Relaxed structures from a DFT study of gaseous ZrBr3; name: zirconium tribromide

They can include metastable forms and fragments. An ion may have rearranged or come apart. Learned potentials proposed many of the starting structures.

The neutral form of ZrBr3 (3 Br and 1 Zr atoms, doublet), relaxed in ωB97X-D3(BJ):
4
pbc="F F F"
Zr 0 -0.002 0
Br -0.444 1.225 -2.097
Br -1.76 -0.17 1.725
Br 2.204 -1.053 0.373

The cation of ZrBr3 (3 Br and 1 Zr atoms, charge +1, singlet), relaxed in ωB97X-D3(BJ):
4
pbc="F F F"
Zr -0.194 -0.48 -0.244
Br -0.358 1.301 -1.83
Br -1.531 0.005 1.677
Br 2.083 -0.826 0.396

The anion of ZrBr3 (3 Br and 1 Zr atoms, charge -1, triplet), relaxed in ωB97X-D3(BJ):
4
pbc="F F F"
Zr -0.04 -0.051 0.112
Br -0.359 1.214 -2.142
Br -1.954 -0.124 1.826
Br 2.353 -1.039 0.205
